Relaxed structures: R3m MoS2(0001) on P-43m Cu3VS4(110)

10 cells of MoS2(0001) on 2 of Cu3VS4(110), with [10-10] along [001]; the film is strained by −2.9% and −4.9% in the plane and +2.4% along its normal. The learned potential PET-MAD placed the film on the substrate, for up to three pairs of terminations. DFT then relaxed up to 6 Å on each side of the interface, with the rest of the substrate held and the rest of the film rigid, and the same atoms of each slab alone.

The interface (36 Cu, 40 Mo, 128 S and 12 V atoms), relaxed in r2SCAN+rVV10:
216
Lattice="5.3421 0 0 0 15.1098 0 0 0 60.48" pbc="T T F"
S 3.956 0.12 6.744
S 3.956 7.675 6.744
Cu 2.902 1.986 7.106
Cu 2.902 9.541 7.106
S 1.426 5.793 8.516
S 1.426 13.347 8.516
Cu 0 0.023 8.555
S 1.362 1.861 8.638
V 2.669 7.538 8.55
Cu 0 7.578 8.555
S 1.362 9.416 8.638
V 2.669 15.093 8.55
Cu 2.628 5.657 10.444
S 3.94 7.523 10.356
Cu 2.628 13.212 10.444
S 3.94 15.078 10.356
Cu 2.695 1.869 10.482
Cu 2.695 9.424 10.482
S 3.943 3.78 10.56
S 3.943 11.335 10.56
S 1.397 1.975 12.359
Cu 0 3.778 12.359
V 2.671 3.778 12.359
S 1.397 5.58 12.359
S 1.397 9.53 12.359
Cu 0 11.332 12.359
V 2.671 11.332 12.359
S 1.397 13.134 12.359
Cu 2.671 1.889 14.248
S 3.945 3.778 14.161
Cu 2.671 5.666 14.248
Cu 2.671 9.444 14.248
S 3.945 11.332 14.161
Cu 2.671 13.221 14.248
S 3.945 0 14.334
S 3.945 7.555 14.334
Cu 0 0 16.136
V 2.671 0 16.136
S 1.397 1.802 16.136
S 1.397 5.753 16.136
Cu 0 7.555 16.136
V 2.671 7.555 16.136
S 1.397 9.357 16.136
S 1.397 13.308 16.136
S 3.945 0 17.938
S 3.945 7.555 17.938
Cu 2.671 1.889 18.025
Cu 2.671 5.666 18.025
Cu 2.671 9.444 18.025
Cu 2.671 13.221 18.025
S 3.945 3.778 18.112
S 3.945 11.332 18.112
S 1.397 1.975 19.914
Cu 0 3.778 19.914
V 2.671 3.778 19.914
S 1.397 5.58 19.914
S 1.397 9.53 19.914
Cu 0 11.332 19.914
V 2.671 11.332 19.914
S 1.397 13.134 19.914
S 3.945 3.778 21.716
S 3.945 11.332 21.716
Cu 2.671 1.889 21.802
Cu 2.671 5.666 21.802
Cu 2.671 9.444 21.802
Cu 2.671 13.221 21.802
S 3.945 0 21.889
S 3.945 7.555 21.889
S 1.367 9.351 23.622
Cu 0.002 0.016 23.699
V 2.678 0.026 23.709
S 1.397 1.823 23.686
S 1.41 5.749 23.718
Cu 0.002 7.534 23.674
V 2.666 7.56 23.673
S 1.413 13.335 23.746
Cu 2.7 9.511 25.419
S 3.948 0.067 25.512
S 3.957 7.614 25.462
Cu 2.667 1.97 25.575
S 3.956 3.867 25.645
Cu 2.679 5.75 25.631
S 3.953 11.41 25.559
Cu 2.673 13.302 25.691
S 1.403 9.489 27.259
Cu 0.045 11.292 27.329
Cu 0.063 3.89 27.403
V 2.701 11.197 27.369
S 1.452 2.095 27.485
V 2.719 3.84 27.48
S 1.473 5.704 27.597
S 1.495 13.062 27.704
S 4.003 10.833 29.048
S 4.038 3.809 29.192
Cu 2.674 5.573 29.502
Cu 2.611 12.487 29.573
S 2.646 6.358 31.643
S 5.33 7.929 31.677
S 2.637 9.454 31.691
S 5.333 10.982 31.75
S 2.638 0.389 31.79
S 5.309 1.877 31.797
S 2.614 3.355 31.807
S 5.324 4.873 31.763
S 2.627 12.513 31.756
S 5.312 13.998 31.778
Mo 3.538 4.897 33.335
Mo 0.871 6.419 33.297
Mo 3.54 7.922 33.256
Mo 0.873 9.436 33.3
Mo 3.54 10.947 33.307
Mo 0.867 0.375 33.397
Mo 3.537 1.881 33.401
Mo 0.86 3.393 33.397
Mo 0.858 12.471 33.366
Mo 3.542 13.986 33.379
S 5.31 4.947 34.941
S 2.643 6.442 34.884
S 5.298 7.929 34.877
S 2.648 9.415 34.883
S 5.306 10.922 34.923
S 2.648 12.435 34.94
S 2.643 0.367 34.994
S 5.312 1.888 34.999
S 2.647 3.42 34.98
S 5.311 13.96 34.983
S 4.396 0.377 38.092
S 1.725 1.888 38.092
S 4.396 3.399 38.092
S 1.725 4.91 38.092
S 4.396 6.421 38.092
S 1.725 7.932 38.092
S 4.396 9.443 38.092
S 1.725 10.954 38.092
S 4.396 12.465 38.092
S 1.725 13.976 38.092
Mo 2.621 0.376 39.685
Mo 5.292 1.887 39.685
Mo 2.621 3.398 39.685
Mo 5.292 4.909 39.685
Mo 2.621 6.42 39.685
Mo 5.292 7.931 39.685
Mo 2.621 9.442 39.685
Mo 5.292 10.953 39.685
Mo 2.621 12.464 39.685
Mo 5.292 13.975 39.685
S 4.395 0.377 41.278
S 1.724 1.887 41.278
S 4.395 3.398 41.278
S 1.724 4.91 41.278
S 4.395 6.42 41.278
S 1.724 7.931 41.278
S 4.395 9.442 41.278
S 1.724 10.953 41.278
S 4.395 12.464 41.278
S 1.724 13.975 41.278
S 0.835 0.377 44.44
S 3.506 1.888 44.44
S 0.835 3.399 44.44
S 3.506 4.91 44.44
S 0.835 6.421 44.44
S 3.506 7.932 44.44
S 0.835 9.443 44.44
S 3.506 10.954 44.44
S 0.835 12.465 44.44
S 3.506 13.976 44.44
Mo 4.401 0.376 46.033
Mo 1.73 1.887 46.033
Mo 4.401 3.398 46.033
Mo 1.73 4.909 46.033
Mo 4.401 6.42 46.033
Mo 1.73 7.931 46.033
Mo 4.401 9.442 46.033
Mo 1.73 10.953 46.033
Mo 4.401 12.464 46.033
Mo 1.73 13.975 46.033
S 0.833 0.377 47.627
S 3.504 1.887 47.627
S 0.833 3.398 47.627
S 3.504 4.91 47.627
S 0.833 6.42 47.627
S 3.504 7.931 47.627
S 0.833 9.442 47.627
S 3.504 10.953 47.627
S 0.833 12.464 47.627
S 3.504 13.975 47.627
S 2.591 0.379 50.664
S 5.262 1.89 50.664
S 2.591 3.401 50.664
S 5.262 4.912 50.664
S 2.591 6.423 50.664
S 5.262 7.934 50.664
S 2.591 9.445 50.664
S 5.262 10.956 50.664
S 2.591 12.467 50.664
S 5.262 13.977 50.664
Mo 0.816 0.376 52.257
Mo 3.487 1.887 52.257
Mo 0.816 3.398 52.257
Mo 3.487 4.909 52.257
Mo 0.816 6.42 52.257
Mo 3.487 7.931 52.257
Mo 0.816 9.442 52.257
Mo 3.487 10.953 52.257
Mo 0.816 12.464 52.257
Mo 3.487 13.975 52.257
S 2.591 0.377 53.853
S 5.262 1.888 53.853
S 2.591 3.399 53.853
S 5.262 4.91 53.853
S 2.591 6.421 53.853
S 5.262 7.932 53.853
S 2.591 9.443 53.853
S 5.262 10.954 53.853
S 2.591 12.465 53.853
S 5.262 13.976 53.853

The strained slab of R3m MoS2(0001) alone (40 Mo and 80 S atoms), relaxed in r2SCAN+rVV10:
120
Lattice="5.3421 0 0 0 15.1098 0 0 0 35.84" pbc="T T F"
S 2.642 0.381 6.926
S 5.313 1.892 6.926
S 2.642 3.403 6.926
S 5.313 4.914 6.926
S 2.642 6.425 6.926
S 5.313 7.936 6.926
S 2.642 9.447 6.926
S 5.313 10.958 6.926
S 2.642 12.469 6.926
S 5.313 13.98 6.926
Mo 0.865 0.379 8.521
Mo 3.536 1.89 8.521
Mo 0.865 3.401 8.521
Mo 3.536 4.912 8.52
Mo 0.865 6.423 8.52
Mo 3.536 7.934 8.521
Mo 0.865 9.445 8.521
Mo 3.537 10.956 8.52
Mo 0.865 12.467 8.521
Mo 3.536 13.978 8.521
S 2.64 0.38 10.115
S 5.311 1.892 10.114
S 2.64 3.402 10.114
S 5.311 4.913 10.114
S 2.64 6.424 10.114
S 5.311 7.936 10.114
S 2.64 9.446 10.114
S 5.311 10.957 10.114
S 2.64 12.468 10.114
S 5.311 13.978 10.115
S 4.387 0.38 13.154
S 1.716 1.891 13.154
S 4.387 3.402 13.154
S 1.716 4.913 13.154
S 4.387 6.424 13.154
S 1.716 7.935 13.154
S 4.387 9.446 13.154
S 1.716 10.957 13.154
S 4.387 12.468 13.154
S 1.716 13.979 13.154
Mo 2.612 0.379 14.747
Mo 5.283 1.89 14.747
Mo 2.612 3.401 14.747
Mo 5.283 4.912 14.747
Mo 2.612 6.423 14.747
Mo 5.283 7.934 14.747
Mo 2.612 9.445 14.747
Mo 5.283 10.956 14.747
Mo 2.612 12.467 14.747
Mo 5.283 13.978 14.747
S 4.386 0.379 16.34
S 1.715 1.89 16.34
S 4.386 3.401 16.34
S 1.715 4.912 16.34
S 4.386 6.423 16.34
S 1.715 7.934 16.34
S 4.386 9.445 16.34
S 1.715 10.956 16.34
S 4.386 12.467 16.34
S 1.715 13.978 16.34
S 0.826 0.38 19.502
S 3.497 1.891 19.502
S 0.826 3.402 19.502
S 3.497 4.913 19.502
S 0.826 6.424 19.502
S 3.497 7.935 19.502
S 0.826 9.446 19.502
S 3.497 10.957 19.502
S 0.826 12.468 19.502
S 3.497 13.979 19.502
Mo 4.393 0.379 21.095
Mo 1.722 1.89 21.095
Mo 4.393 3.401 21.095
Mo 1.722 4.912 21.095
Mo 4.393 6.423 21.095
Mo 1.722 7.934 21.095
Mo 4.393 9.445 21.095
Mo 1.722 10.956 21.095
Mo 4.393 12.467 21.095
Mo 1.722 13.978 21.095
S 0.824 0.379 22.689
S 3.495 1.89 22.689
S 0.824 3.401 22.689
S 3.495 4.912 22.689
S 0.824 6.423 22.689
S 3.495 7.934 22.689
S 0.824 9.445 22.689
S 3.495 10.956 22.689
S 0.824 12.467 22.689
S 3.495 13.978 22.689
S 2.582 0.382 25.726
S 5.253 1.892 25.726
S 2.582 3.404 25.726
S 5.253 4.914 25.726
S 2.582 6.425 25.726
S 5.253 7.936 25.726
S 2.582 9.447 25.726
S 5.253 10.958 25.726
S 2.582 12.469 25.726
S 5.253 13.98 25.726
Mo 0.808 0.379 27.319
Mo 3.479 1.89 27.319
Mo 0.808 3.401 27.319
Mo 3.479 4.912 27.319
Mo 0.808 6.423 27.319
Mo 3.479 7.934 27.319
Mo 0.808 9.445 27.319
Mo 3.479 10.956 27.319
Mo 0.808 12.467 27.319
Mo 3.479 13.978 27.319
S 2.582 0.38 28.915
S 5.253 1.891 28.915
S 2.582 3.402 28.915
S 5.253 4.913 28.915
S 2.582 6.424 28.915
S 5.253 7.935 28.915
S 2.582 9.446 28.915
S 5.253 10.957 28.915
S 2.582 12.468 28.915
S 5.253 13.979 28.915
